Cs2Cu2Cd2SeS3 (Cm)

This crystal was derived from CsCuCdSe2 (Cmme; itself a constructed crystal) by replacing 75% of the Se by S in an ordered pattern.

r2SCAN: meta-GGA DFT (our DFT code), gave the structure
G0W0@PBEsol: many-body GW (VASP), at the r2SCAN geometry
PBEsol: plane-wave DFT (our DFT code), relaxed for itself

Computing times, on virtual CPUs of a shared AMD EPYC server
Method | k-points | One run
r2SCAN (our DFT code) | 4×4×4 | 1.8 min on 1 CPU
PBEsol (our DFT code) | 4×4×4 | 65 s on 1 CPU
r2SCAN+rVV10 (our DFT code) | 4×4×4 | 64 s on 1 CPU
HSE06 (our DFT code) | 3×3×3 | 81 s on 2 CPUs
DSH (VASP) | 2×2×2 | not given
G0W0@PBEsol (VASP) | 2×2×3 | not given
evGW0@r2SCAN (VASP) | 2×2×2 | not given
One run is the wall time to compute the 10-atom cell from scratch, at fixed geometry with those k-points, plus any analysis of its bands, orbitals and charges, which differs between methods. One run of DSH (VASP) leaves out the run for its permittivity. Semilocal runs correct the energies, forces and stresses of HSE06 (our DFT code) for a coarse k-mesh, and a single run's time leaves them out.

The G0W0@PBEsol gap is rough, as its basis and k-mesh aren't fully converged. The formation energy's elemental references include the S8 molecule.

data_Cs2Cu2Cd2SeS3
_symmetry_space_group_name_H-M 'Cm'
_symmetry_Int_Tables_number 8
_cell_length_a 14.428
_cell_length_b 6.604
_cell_length_c 5.88
_cell_angle_alpha 90
_cell_angle_beta 90.02
_cell_angle_gamma 90
loop_
_atom_site_label
_atom_site_fract_x
_atom_site_fract_y
_atom_site_fract_z
Cu1 0.0032 0 0.0136
Cu2 0.4998 0 0.9957
S1 0.1068 0 0.2734
Se1 0.8933 0 0.7387
S2 0.3989 0 0.2628
S3 0.6015 0 0.7297
Cd1 0.0011 0.2512 0.4927
Cs1 0.2501 0 0.7602
Cs2 0.7443 0 0.2405

Method | Band gap (eV) | Formation energy (eV/atom) | Volume per atom (Å³) | Bulk modulus (GPa)
r2SCAN | 2.33 | −0.883 | 28.02 | 22
G0W0@PBEsol | 2.99 | n/a | n/a | n/a
PBEsol | 1.94 | −0.713 | 26.65 | n/a

In r2SCAN the gap is indirect; the valence edge is mainly Cu d and S p. The self-consistent evGW0@r2SCAN in the program VASP gives a band gap of 3.33 eV. VdW-DF2 in the program VASP disagrees on the volume per atom, giving 31.01 Å³. The hybrid DSH in the program VASP disagrees on the band gap, giving 3.97 eV.

At 0 K, PBEsol finds a vibration that is very soft or unstable.